Relaxed crystal structures

TmNi4Au (F-43m), relaxed in r2SCAN:
{"group": "F-43m", "cell": {"a": 6.863}, "sites": [["Tm", "4a", 0, 0, 0], ["Ni", "16e", 0.6244, 0.6244, 0.6244], ["Au", "4c", 0.25, 0.25, 0.25]]}

PrNi4In (F-43m), relaxed in r2SCAN:
{"group": "F-43m", "cell": {"a": 7.104}, "sites": [["Pr", "4a", 0, 0, 0], ["Ni", "16e", 0.6232, 0.6232, 0.6232], ["In", "4c", 0.25, 0.25, 0.25]]}

ThNi4In (F-43m), relaxed in r2SCAN:
{"group": "F-43m", "cell": {"a": 7.123}, "sites": [["Th", "4a", 0, 0, 0], ["Ni", "16e", 0.6234, 0.6234, 0.6234], ["In", "4c", 0.25, 0.25, 0.25]]}

TmNi4Zn (F-43m), relaxed in r2SCAN:
{"group": "F-43m", "cell": {"a": 6.789}, "sites": [["Tm", "4a", 0, 0, 0], ["Ni", "16e", 0.6238, 0.6238, 0.6238], ["Zn", "4c", 0.25, 0.25, 0.25]]}
